Relaxed surfaces of Zr5Ge4 (P63/mcm)

Miller indices refer to the conventional cell with roughly a = 8.2 Å, c = 5.7 Å. A slab's termination, or an adsorbate's site, needn't be the most stable one. Unless it was free, the lattice is the bulk crystal's, which may come from another functional.

A (10-10) slab (8 Ge and 10 Zr atoms), relaxed in r2SCAN:
18
Lattice="5.7184 0 0 0 8.3281 0 0 0 20.6416" pbc="T T F"
Ge 1.43 2.42 7.501
Ge 4.289 5.908 7.501
Zr 0 0 8.019
Zr 2.859 0 8.019
Zr 4.289 3.068 8.317
Zr 1.43 5.26 8.317
Ge 4.289 0.972 10.321
Zr 1.43 1.886 10.321
Ge 0 4.164 10.321
Ge 2.859 4.164 10.321
Zr 4.289 6.442 10.321
Ge 1.43 7.356 10.321
Zr 4.289 3.068 12.325
Zr 1.43 5.26 12.325
Zr 0 0 12.623
Zr 2.859 0 12.623
Ge 1.43 2.42 13.141
Ge 4.289 5.908 13.141

A (10-10) slab with O added as an adsorbate (8 Ge, 1 O and 10 Zr atoms), relaxed in r2SCAN with the first 12 atoms held:
19
Lattice="5.7184 0 0 0 8.3281 0 0 0 20.6416" pbc="T T F"
Ge 1.43 2.42 6.251
Ge 4.289 5.908 6.251
Zr 0 0 6.769
Zr 2.859 0 6.769
Zr 4.289 3.068 7.067
Zr 1.43 5.26 7.067
Ge 4.289 0.972 9.071
Zr 1.43 1.886 9.071
Ge 0 4.164 9.071
Ge 2.859 4.164 9.071
Zr 4.289 6.442 9.071
Ge 1.43 7.356 9.071
Zr 4.289 3.013 11.142
Zr 1.427 5.272 11.055
Zr 2.863 0.045 11.425
Zr 5.713 0.045 11.427
Ge 1.429 2.527 11.833
Ge 4.288 5.951 11.838
O 4.287 1.295 12.29
